Relaxed surfaces of Cs3InS3 (C2/m)

Miller indices refer to the conventional cell with roughly a = 9.4 Å, b = 14.4 Å, c = 8.3 Å, beta = 102.7°. A slab's termination, or an adsorbate's site, needn't be the most stable one. Unless it was free, the lattice is the bulk crystal's, which may come from another functional.

A (11-1) slab (12 Cs, 4 In and 12 S atoms), relaxed in r2SCAN+rVV10:
28
Lattice="8.269 0 0 4.119 10.1153 0 0 0 26.5327" pbc="T T F"
Cs 7.21 3.929 8.355
Cs 3.24 2.062 8.494
S 5.381 6.939 8.532
Cs 10.053 8.375 8.683
S 8.334 0.822 9.225
S 10.037 5.084 9.546
In 5.384 8.965 10.018
In 4.004 5.731 10.266
S 7.568 9.608 10.907
S 5.142 3.745 11.11
S 4.009 7.748 11.809
Cs 1.895 2.539 11.884
Cs 7.529 6.218 11.863
Cs 6.312 0.771 12.199
Cs 6.075 9.345 14.333
Cs 10.493 7.576 14.648
S 8.379 2.367 14.724
Cs 4.859 3.897 14.67
S 7.246 6.371 15.423
S 4.82 0.507 15.626
In 8.384 4.384 16.266
In 7.004 1.15 16.514
S 2.351 5.031 16.986
S 4.054 9.293 17.307
Cs 2.335 1.74 17.85
S 7.007 3.176 18.001
Cs 9.148 8.054 18.038
Cs 5.178 6.187 18.177

A (10-1) slab (24 Cs, 8 In and 24 S atoms), relaxed in r2SCAN+rVV10:
56
Lattice="10.9218 0 0 0 13.6852 0 0 0 30.3377" pbc="T T F"
S 2.184 0 8.345
Cs 7.841 0 8.267
Cs 2.188 3.355 9.937
Cs 2.188 10.33 9.937
In 4.078 0 9.963
S 5.462 2.017 10.036
S 5.462 11.668 10.036
Cs 7.891 4.331 10.102
Cs 7.891 9.354 10.102
In 0.553 0 10.233
S 10.037 1.963 10.34
S 10.037 11.723 10.34
S 10.057 6.843 11.432
Cs 4.711 6.843 11.521
S 2.436 0 11.963
Cs 7.7 0 11.971
In 1.001 6.843 13.14
S 2.413 4.86 13.193
S 2.413 8.825 13.193
S 7.016 4.854 13.411
In 8.428 6.843 13.392
S 7.016 8.831 13.411
Cs 4.654 2.36 13.487
Cs 4.654 11.326 13.487
Cs 10.201 3.319 13.569
Cs 10.201 10.367 13.569
S 10.29 6.843 15.093
Cs 1.566 0 15.17
S 6.882 0 15.244
Cs 4.685 6.843 15.167
Cs 6.972 3.524 16.768
Cs 6.972 10.161 16.768
In 8.744 0 16.946
S 10.157 1.989 16.927
Cs 1.597 4.483 16.851
Cs 1.597 9.202 16.851
S 10.157 11.696 16.927
S 3.838 1.982 17.145
S 3.838 11.703 17.145
In 5.25 0 17.198
S 3.815 6.843 18.375
Cs 9.473 6.843 18.367
Cs 1.54 0 18.817
S 7.116 0 18.905
S 7.135 4.88 19.998
S 7.135 8.805 19.998
In 5.698 6.843 20.105
Cs 9.282 2.512 20.235
Cs 9.282 11.174 20.235
S 0.789 4.826 20.302
S 0.789 8.86 20.302
Cs 4.063 3.488 20.4
In 2.172 6.843 20.375
Cs 4.063 10.198 20.4
S 4.067 6.843 21.993
Cs 9.332 6.843 22.07

A (22-1) slab (18 Cs, 6 In and 18 S atoms), relaxed in r2SCAN+rVV10:
42
Lattice="8.269 0 0 3.0245 16.7849 0 0 0 28.2327" pbc="T T F"
Cs 8.506 13.687 8.587
S 10.975 16.116 8.586
S 4.385 12.263 9.126
Cs 1.672 1.677 9.593
Cs 6.072 9.312 9.824
In 4.131 14.647 9.857
S 8.914 10.798 10.457
Cs 2.117 7.612 10.553
S 6.269 15.645 10.555
In 2.865 11.642 11.023
Cs 6.208 0.086 11.364
S 7.199 6.542 11.676
S 2.872 13.954 12.034
Cs 4.842 4.091 12.402
Cs 6.385 12.638 12.446
S 3.98 9.999 12.465
S 8.388 2.63 12.787
In 8.38 5.123 13.254
Cs 9.004 9.262 13.487
S 2.322 6.026 13.722
Cs 4.961 16.439 13.699
S 4.853 1.346 14.511
Cs 5.238 7.718 14.534
Cs 9.464 14.896 14.745
In 7.063 2.249 14.979
S 7.056 4.742 15.446
Cs 2.333 3.282 15.831
Cs 3.814 11.519 15.786
S 6.219 14.158 15.768
S 7.327 10.203 16.199
S 8.244 0.83 16.557
Cs 9.236 7.286 16.869
In 7.334 12.515 17.209
S 3.93 8.512 17.678
Cs 8.082 16.545 17.68
S 9.554 13.359 17.775
In 6.068 9.51 18.375
Cs 4.127 14.846 18.408
Cs 5.502 5.695 18.64
S 5.814 11.895 19.106
S 7.493 8.041 19.647
Cs 9.962 10.47 19.646
